Relaxed point defects in La5Ge6 (Cmmm)

Each is one defect in a periodic cell, named by the atoms that it adds and removes. Nearby atoms may have rearranged, and its site needn't be the most stable one. Unless it was free, the lattice is the bulk crystal's, which may come from another functional.

Ga in place of one La atom (GaGe30La24, net moment 0.8 μB), relaxed in r2SCAN:
55
Lattice="-8.2787 0 4.6028 -4.1394 0 -9.2056 2.0697 -15.1108 -4.6028" pbc="T T T"
Ge -2.072 -12.675 -11.559
Ge -4.285 -13.901 -11.543
La -4.04 -11.615 -9.294
La -6.207 -15.072 -9.236
La -8.336 -11.674 -9.196
Ge -6.243 -6.663 -9.218
Ge -4.233 -8.436 -9.095
Ge -4.186 -13.805 -6.959
Ge -6.187 -12.087 -6.966
Ge -8.13 -13.886 -6.942
Ge -0.03 -13.857 -6.942
Ge -2.07 -12.292 -6.898
La -6.277 -9.088 -6.881
La -2.069 -9.128 -6.879
La -8.413 -6.133 -6.903
La -4.161 -6.025 -6.889
Ge -4.137 -3.022 -6.931
Ge -8.277 -2.691 -6.932
Ge -6.119 -1.293 -6.926
Ga -10.347 -8.963 -6.081
La -8.369 -11.642 -4.7
La -6.209 -15.093 -4.631
La -2.077 -15.099 -4.643
La -4.144 -11.684 -4.617
La 0.034 -11.7 -4.576
Ge -4.141 -8.416 -4.596
Ge 0.016 -8.382 -4.649
Ge -6.222 -6.655 -4.599
Ge -2.043 -6.698 -4.619
La -10.325 -3.432 -4.627
La -6.228 -3.396 -4.616
La -2.049 -3.44 -4.623
La -4.133 -0.025 -4.627
Ge -8.231 -8.396 -4.483
Ge -10.332 -6.619 -4.491
Ge -4.091 -13.842 -2.317
Ge -6.236 -12.336 -2.338
Ge -2.081 -12.1 -2.279
La -6.192 -9.146 -2.344
La -2.032 -9.085 -2.311
La 0.127 -6.2 -2.298
La -8.255 -5.916 -2.29
La -4.132 -5.95 -2.345
Ge -4.109 -2.824 -2.341
Ge -8.289 -2.676 -2.312
Ge -10.438 -1.277 -2.325
Ge -2.009 -1.283 -2.329
Ge -6.157 -1.205 -2.32
Ge -6.188 -6.709 -0.11
Ge -4.135 -8.362 -0.034
La -6.188 -3.409 -0.02
La -2.084 -3.439 -0.021
La -0.006 -0.051 -0.03
Ge -8.261 -3.048 2.295
Ge -6.307 -1.261 2.282

Ga in place of one Ge atom (GaGe29La25, net moment 4 μB), relaxed in r2SCAN:
55
Lattice="-8.2787 0 4.6028 -4.1394 0 -9.2056 2.0697 -15.1108 -4.6028" pbc="T T T"
La -2.072 -15.107 -13.794
Ge -4.173 -13.869 -11.5
Ge -2.068 -12.343 -11.507
La -6.194 -15.095 -9.185
La -8.282 -11.686 -9.201
La -4.127 -11.709 -9.203
Ge -4.124 -8.427 -9.212
Ge -6.204 -6.675 -9.207
Ge -8.233 -13.856 -6.917
Ge -4.175 -13.855 -6.897
Ge 0.041 -13.869 -6.915
Ge -2.061 -12.338 -6.897
Ge -6.206 -12.179 -6.899
La -10.349 -9.158 -6.903
La -2.057 -9.153 -6.901
La -6.204 -9.105 -6.904
La -8.281 -5.951 -6.907
La -4.126 -6 -6.902
Ge -4.134 -2.932 -6.899
Ge -8.308 -2.721 -6.917
Ge -6.169 -1.259 -6.905
La -6.214 -15.092 -4.62
La -2.055 -15.105 -4.614
La -8.282 -11.706 -4.603
La -4.127 -11.686 -4.605
La 0.004 -11.717 -4.601
Ge -8.281 -8.419 -4.603
Ge -4.129 -8.428 -4.602
Ge 0.006 -8.425 -4.6
Ge -10.338 -6.705 -4.607
Ge -6.215 -6.679 -4.601
Ge -2.053 -6.691 -4.601
La -10.332 -3.425 -4.579
La -6.223 -3.405 -4.607
La -2.048 -3.408 -4.594
La -4.135 -0.012 -4.6
Ge -4.135 -13.876 -2.307
Ge -6.174 -12.264 -2.305
Ge -2.097 -12.26 -2.291
La -6.213 -9.132 -2.303
La -2.06 -9.131 -2.294
La -8.275 -5.955 -2.301
La -4.139 -5.999 -2.304
La 0.01 -5.954 -2.297
Ge -4.136 -2.93 -2.308
Ge -8.275 -2.733 -2.301
Ge -2.101 -1.259 -2.29
Ge -10.398 -1.244 -2.293
Ge -6.151 -1.242 -2.295
Ge -4.144 -8.418 0.008
Ge -6.213 -6.699 0.01
La -6.217 -3.424 -0.019
La -2.065 -3.408 0.001
Ge -8.241 -2.722 2.31
Ga -6.204 -1.232 2.316
